Relaxed structures: R3m NiS(10-11) on Cmcm Ta3N5(110)

2 cells of NiS(10-11) on 1 of Ta3N5(110), with [01-1-1] along [1-10]; the film is strained by +4.6% and −2.9% in the plane and −0.3% along its normal. The learned potential PET-MAD placed the film on the substrate, for up to three pairs of terminations. DFT then relaxed up to 6 Å on each side of the interface, with the rest of the substrate held and the rest of the film rigid, and the same atoms of each slab alone.

The interface (70 N, 24 Ni, 24 S and 42 Ta atoms), relaxed in r2SCAN+rVV10:
160
Lattice="5.4743 0 0 0 10.272 0 0 0 50.4" pbc="T T F"
N 0.017 5.902 7.148
N 0.022 9.509 7.151
N 0.725 2.568 7.452
Ta 0.86 7.705 7.684
Ta 1.366 0.642 7.87
Ta 1.364 4.5 7.869
N 2.422 6.398 7.992
N 2.427 9.009 7.987
N 3.303 3.927 8.347
N 3.302 1.212 8.351
Ta 4.069 5.758 8.628
Ta 4.071 9.65 8.629
Ta 4.644 2.568 8.904
N 5.16 7.705 9.176
N 0.367 0.751 9.438
N 0.366 4.384 9.437
N 3.914 5.898 10.742
N 3.913 9.512 10.742
N 4.569 2.568 10.998
Ta 4.955 7.702 11.202
Ta 0.092 0.607 11.43
Ta 0.092 4.526 11.43
N 0.919 6.36 11.783
N 0.922 9.046 11.783
N 1.83 1.224 12.05
N 1.83 3.912 12.05
Ta 2.659 5.753 12.364
Ta 2.659 9.655 12.364
Ta 3.265 2.568 12.593
N 3.649 7.704 12.738
N 4.333 0.757 12.997
N 4.333 4.379 12.997
N 2.53 5.893 14.386
N 2.53 9.515 14.386
N 3.214 2.568 14.644
Ta 3.597 7.704 14.789
Ta 4.203 0.617 15.019
Ta 4.203 4.519 15.019
N 5.033 6.36 15.333
N 5.033 9.048 15.333
N 0.459 1.224 15.673
N 0.459 3.912 15.673
Ta 1.289 5.753 15.987
Ta 1.289 9.655 15.987
Ta 1.895 2.568 16.216
N 2.278 7.704 16.361
N 2.962 0.757 16.62
N 2.962 4.379 16.62
N 1.159 5.893 18.009
N 1.159 9.515 18.009
N 1.843 2.568 18.268
Ta 2.226 7.704 18.413
Ta 2.832 0.617 18.642
Ta 2.832 4.519 18.642
N 3.662 6.36 18.956
N 3.662 9.048 18.956
N 4.563 1.224 19.297
N 4.563 3.912 19.297
Ta 5.392 5.753 19.611
Ta 5.392 9.655 19.611
Ta 0.524 2.568 19.84
N 0.907 7.704 19.985
N 1.591 0.757 20.244
N 1.591 4.379 20.244
N 5.263 5.893 21.632
N 5.263 9.515 21.632
N 0.472 2.568 21.891
Ta 0.856 7.704 22.036
Ta 1.462 0.617 22.266
Ta 1.462 4.519 22.266
N 2.291 6.36 22.579
N 2.291 9.048 22.579
N 3.192 1.224 22.92
N 3.192 3.912 22.92
Ta 4.021 5.753 23.234
Ta 4.021 9.655 23.234
Ta 4.627 2.568 23.463
N 5.011 7.704 23.608
N 0.221 0.757 23.867
N 0.221 4.379 23.867
N 3.892 5.893 25.256
N 3.892 9.515 25.256
N 4.576 2.568 25.515
Ta 4.959 7.704 25.66
Ta 0.091 0.617 25.889
Ta 0.091 4.519 25.889
N 0.915 6.361 26.2
N 0.915 9.051 26.204
N 1.823 1.227 26.517
N 1.831 3.914 26.504
Ta 2.648 5.75 26.824
Ta 2.651 9.656 26.847
Ta 3.258 2.559 27.066
N 3.613 7.701 27.219
N 4.322 0.777 27.508
N 4.341 4.363 27.505
N 2.481 5.858 28.837
N 2.484 9.542 28.856
N 3.101 2.582 29.121
Ta 3.572 7.708 29.292
Ta 4.257 4.536 29.53
Ta 4.193 0.579 29.55
N 5.002 6.357 29.801
N 5.014 9.054 29.768
N 0.433 1.235 30.156
N 0.393 3.907 30.327
Ta 1.347 5.803 30.392
Ta 1.338 9.628 30.467
Ta 1.929 2.504 30.644
N 2.173 7.686 30.765
N 2.879 4.499 31.108
N 2.853 0.725 31.157
Ni 3.83 1.643 32.583
S 3.186 3.714 32.587
Ni 1.468 7.194 32.563
S 0.355 9.066 32.704
S 0.499 5.601 33.809
S 0.194 1.986 33.915
S 3.121 7.112 34.028
S 3.122 0.302 34.154
Ni 1.62 3.783 34.178
Ni 3.861 5.115 34.24
Ni 0.981 0.003 34.421
Ni 4.372 8.85 34.353
S 3.269 3.353 35.574
Ni 1.672 6.489 35.619
Ni 4.351 1.362 35.695
S 0.601 8.497 35.666
Ni 3.708 5.135 36.828
Ni 0.992 0.023 36.922
Ni 1.597 3.81 36.873
Ni 4.341 8.922 36.906
S 0.358 5.56 37.247
S 3.113 0.417 37.345
S 0.272 2.064 37.309
S 3.016 7.154 37.351
S 2.995 3.913 38.55
S 0.258 9.049 38.55
Ni 4.032 1.965 38.833
Ni 1.294 7.101 38.833
Ni 0.58 0.877 39.718
Ni 1.177 4.683 39.726
Ni 3.317 6.014 39.718
Ni 3.914 9.819 39.726
S 2.659 1.248 40.408
S 5.321 2.886 40.411
S 5.396 6.384 40.408
S 2.584 8.022 40.411
S 2.551 4.841 41.57
S 5.288 9.977 41.57
Ni 3.555 2.839 41.908
Ni 0.818 7.975 41.908
Ni 3.314 0.284 42.328
Ni 0.291 1.813 42.334
Ni 0.576 5.42 42.328
Ni 3.029 6.949 42.334
S 5.168 3.653 43.261
S 2.431 8.789 43.261
S 2.196 1.772 43.361
S 4.933 6.908 43.361

The strained slab of R3m NiS(10-11) alone (24 Ni and 24 S atoms), relaxed in r2SCAN+rVV10:
48
Lattice="5.4743 0 0 0 10.272 0 0 0 24" pbc="T T F"
S 3.102 3.803 6.518
S 0.365 8.94 6.518
Ni 3.805 2.267 7.76
Ni 1.067 7.402 7.76
S 0.394 1.833 8.143
S 3.131 6.969 8.143
S 3.212 0.186 8.221
Ni 1.734 3.558 8.195
S 0.475 5.322 8.22
Ni 4.471 8.694 8.194
Ni 3.828 4.907 8.275
Ni 1.09 10.043 8.275
S 3.326 3.295 9.73
S 0.589 8.431 9.73
Ni 4.43 1.262 9.89
Ni 1.693 6.398 9.89
Ni 1.595 3.787 10.947
Ni 3.727 5.132 10.909
Ni 4.332 8.923 10.947
Ni 0.99 10.268 10.909
S 3.094 0.372 11.472
S 0.325 2.021 11.488
S 0.356 5.508 11.472
S 3.062 7.157 11.488
S 2.976 3.965 12.63
S 0.239 9.101 12.63
Ni 4.012 2.018 12.913
Ni 1.275 7.154 12.913
Ni 0.56 0.93 13.797
Ni 1.158 4.736 13.806
Ni 3.298 6.066 13.797
Ni 3.895 9.872 13.806
S 2.64 1.3 14.488
S 5.302 2.939 14.491
S 5.377 6.436 14.488
S 2.564 8.075 14.491
S 2.531 4.894 15.65
S 5.269 10.03 15.65
Ni 3.535 2.892 15.988
Ni 0.798 8.028 15.988
Ni 3.294 0.337 16.407
Ni 0.272 1.866 16.413
Ni 0.557 5.473 16.407
Ni 3.009 7.002 16.413
S 5.148 3.706 17.341
S 2.411 8.842 17.341
S 2.176 1.825 17.44
S 4.913 6.961 17.44
